Relaxed structures: Fd-3m MgAl2O4(110) on P213 ZrOS(110)

1 cell of MgAl2O4(110) on 1 of ZrOS(110), with [1-10] along [001]; the film is strained by +0.1% and +0.1% in the plane and +0.0% along its normal. The learned potential PET-MAD placed the film on the substrate, for up to three pairs of terminations. DFT then relaxed up to 6 Å on each side of the interface, with the rest of the substrate held and the rest of the film rigid, and the same atoms of each slab alone.

The interface (28 Al, 14 Mg, 76 O, 20 S and 20 Zr atoms), relaxed in r2SCAN+rVV10:
158
Lattice="5.708 0 0 0 8.0724 0 0 0 53.76" pbc="T T F"
S 5.125 6.307 6.787
S 0.274 2.587 7.281
O 2.346 5.165 7.559
Zr 4.727 0.52 7.806
O 3.213 1.991 8.099
Zr 3.85 4.045 8.118
Zr 1.07 5.971 8.83
O 0.639 8.054 8.828
Zr 1.822 1.511 9.533
O 5.167 4.804 9.496
S 3.314 7.425 9.585
S 2.386 4.021 10.228
S 5.21 2.026 10.835
O 2.308 1.268 11.549
Zr 4.704 4.633 11.542
S 0.479 6.715 11.545
Zr 3.876 0 12.118
O 3.394 6.054 12.31
O 0.54 4.036 12.8
Zr 1.022 2.018 12.992
O 5.168 0.764 13.564
S 3.327 3.367 13.564
Zr 1.832 5.482 13.564
S 2.381 0 14.233
S 5.235 6.054 14.913
Zr 4.686 0.572 15.582
S 0.473 2.687 15.582
O 2.314 5.291 15.582
Zr 3.876 4.036 16.154
O 3.394 2.018 16.346
O 0.54 0 16.836
Zr 1.022 6.054 17.028
Zr 1.832 1.446 17.6
O 5.168 4.8 17.6
S 3.327 7.404 17.6
S 2.381 4.036 18.269
S 5.235 2.018 18.949
O 2.314 1.254 19.618
Zr 4.686 4.609 19.618
S 0.473 6.723 19.618
Zr 3.876 0 20.19
O 3.394 6.054 20.382
O 0.54 4.036 20.872
Zr 1.015 2.021 21.063
O 5.133 0.815 21.625
S 3.336 3.36 21.626
Zr 1.839 5.475 21.638
S 2.349 0.004 22.327
S 5.247 6.165 22.9
Zr 4.628 0.631 23.649
S 0.493 2.696 23.645
O 2.363 5.289 23.644
Zr 3.963 4.052 24.181
O 3.385 2.007 24.477
O 0.435 0.203 25.029
Zr 1.083 6.302 24.967
O 5.293 4.919 25.449
Zr 1.802 1.513 25.808
S 3.285 7.479 25.799
S 2.559 3.907 26.31
O 0.748 6.456 27.028
O 5.668 2.925 27.181
Al 0.013 4.779 27.177
O 1.534 1.092 28.028
Mg 2.62 5.919 28.106
Mg 5.668 7.878 28.178
O 4.181 1.01 28.42
Al 4.284 2.798 28.434
O 4.347 4.802 28.388
Al 1.218 2.829 28.567
O 1.201 4.651 28.628
O 2.758 2.728 29.53
Al 2.832 0.799 29.618
O 5.549 2.979 29.77
O 2.716 7.011 29.799
Al 5.563 4.927 29.857
O 5.577 6.828 29.885
O 1.464 0.759 31.082
Mg 2.697 3.898 31.135
Al 1.29 6.94 31.144
O 3.967 0.735 31.18
O 1.131 5.037 31.236
O 4.267 5.035 31.191
Al 4.133 6.935 31.155
Mg 5.556 1.787 31.258
O 5.55 6.824 32.439
O 2.697 7.048 32.437
Al 2.696 0.882 32.589
Al 5.551 4.918 32.589
O 2.696 2.788 32.74
O 5.551 3.012 32.742
O 1.422 0.993 34.014
O 3.972 0.995 34.014
Al 1.27 2.9 34.014
Al 4.123 2.901 34.014
O 1.117 4.806 34.015
O 4.275 4.807 34.015
Mg 2.695 5.927 34.014
Mg 5.551 7.947 34.015
O 2.696 2.788 35.289
O 5.551 3.012 35.287
Al 2.696 0.882 35.44
Al 5.551 4.918 35.439
O 5.55 6.825 35.59
O 2.697 7.049 35.592
O 1.421 0.77 36.865
O 3.971 0.77 36.865
Mg 5.549 1.89 36.864
Mg 2.697 3.911 36.865
O 1.118 5.031 36.864
O 4.277 5.029 36.864
Al 1.269 6.937 36.864
Al 4.124 6.936 36.864
O 5.55 6.824 38.139
O 2.697 7.048 38.137
Al 2.696 0.882 38.289
Al 5.551 4.918 38.289
O 2.696 2.788 38.44
O 5.551 3.012 38.442
O 1.422 0.993 39.714
O 3.972 0.995 39.714
Al 1.27 2.9 39.715
Al 4.123 2.901 39.715
O 1.117 4.806 39.715
O 4.275 4.807 39.715
Mg 2.695 5.927 39.714
Mg 5.551 7.947 39.715
O 2.696 2.788 40.989
O 5.551 3.012 40.987
Al 2.696 0.882 41.139
Al 5.551 4.918 41.139
O 5.55 6.825 41.29
O 2.697 7.049 41.292
Mg 5.55 1.808 42.506
O 1.13 5.036 42.53
O 4.261 5.038 42.537
O 1.444 0.766 42.555
O 3.951 0.763 42.558
Mg 2.698 3.888 42.585
Al 1.269 6.961 42.567
Al 4.125 6.96 42.569
Al 5.55 4.941 43.873
O 5.553 6.809 43.87
O 2.697 7.031 43.858
O 5.539 3.052 43.981
Al 2.706 0.832 44.106
O 2.707 2.81 44.251
Al 1.143 2.78 45.24
O 1.34 1.023 45.319
O 4.064 1.017 45.339
Al 4.256 2.781 45.265
O 1.194 4.702 45.305
O 4.196 4.737 45.364
Mg 2.67 5.912 45.388
Mg 5.568 7.899 45.67
Al 5.577 4.881 46.532
O 5.563 3.069 46.602
O 5.688 6.489 47.015

The strained slab of Fd-3m MgAl2O4(110) alone (28 Al, 14 Mg and 56 O atoms), relaxed in r2SCAN+rVV10:
98
Lattice="5.708 0 0 0 8.0724 0 0 0 33.6" pbc="T T F"
O 0.671 6.453 6.742
O 5.617 3.104 6.954
Al 5.701 4.905 7.081
Mg 5.641 7.896 7.933
O 4.181 4.879 8.045
Mg 2.462 6.032 8
O 4.091 1.005 8.163
Al 4.261 2.786 8.232
O 1.363 1.044 8.258
Al 1.148 2.781 8.366
O 1.194 4.641 8.413
O 2.752 2.809 9.291
Al 2.741 0.83 9.437
O 5.473 3.049 9.57
Al 5.544 4.944 9.702
O 5.551 6.817 9.693
O 2.684 7.027 9.67
O 1.438 0.783 10.998
O 3.943 0.764 10.981
Mg 2.686 3.903 10.952
O 4.246 5.05 11.01
Al 1.264 6.973 10.989
Al 4.106 6.96 10.976
Mg 5.535 1.817 11.06
O 1.113 5.042 11.055
O 5.536 6.839 12.268
O 2.683 7.063 12.266
Al 2.682 0.897 12.418
Al 5.536 4.933 12.418
O 2.682 2.803 12.569
O 5.537 3.027 12.571
O 1.408 1.008 13.843
O 3.958 1.01 13.843
Al 1.256 2.914 13.844
Al 4.109 2.915 13.844
O 1.103 4.821 13.844
O 4.261 4.821 13.844
Mg 2.681 5.941 13.843
Mg 5.537 7.962 13.844
O 2.682 2.802 15.118
O 5.537 3.027 15.116
Al 2.682 0.897 15.268
Al 5.536 4.933 15.268
O 5.536 6.839 15.419
O 2.683 7.063 15.421
O 1.406 0.785 16.694
O 3.957 0.784 16.694
Mg 5.535 1.905 16.693
Mg 2.683 3.926 16.694
O 1.104 5.046 16.693
O 4.262 5.044 16.693
Al 1.255 6.952 16.694
Al 4.11 6.951 16.694
O 5.536 6.839 17.968
O 2.683 7.063 17.966
Al 2.682 0.897 18.119
Al 5.536 4.933 18.119
O 2.682 2.803 18.269
O 5.537 3.027 18.271
O 1.408 1.008 19.543
O 3.958 1.01 19.543
Al 1.256 2.914 19.544
Al 4.109 2.915 19.544
O 1.103 4.821 19.544
O 4.261 4.821 19.544
Mg 2.681 5.941 19.543
Mg 5.537 7.962 19.544
O 2.682 2.802 20.818
O 5.537 3.027 20.816
Al 2.682 0.897 20.969
Al 5.536 4.933 20.968
O 5.536 6.839 21.119
O 2.683 7.063 21.121
Mg 5.536 1.822 22.335
O 1.43 0.78 22.384
O 3.937 0.777 22.387
Mg 2.684 3.903 22.414
O 1.116 5.05 22.359
O 4.247 5.053 22.366
Al 1.255 6.976 22.396
Al 4.111 6.974 22.398
Al 5.536 4.956 23.702
O 5.538 6.823 23.699
O 2.683 7.045 23.687
O 5.525 3.067 23.811
Al 2.692 0.847 23.936
O 2.693 2.825 24.08
O 1.326 1.038 25.148
Al 1.129 2.794 25.069
Al 4.242 2.796 25.094
O 1.18 4.717 25.134
O 4.05 1.031 25.168
O 4.182 4.752 25.193
Mg 2.656 5.927 25.217
Mg 5.554 7.913 25.499
O 5.549 3.084 26.431
Al 5.563 4.896 26.361
O 5.673 6.503 26.844
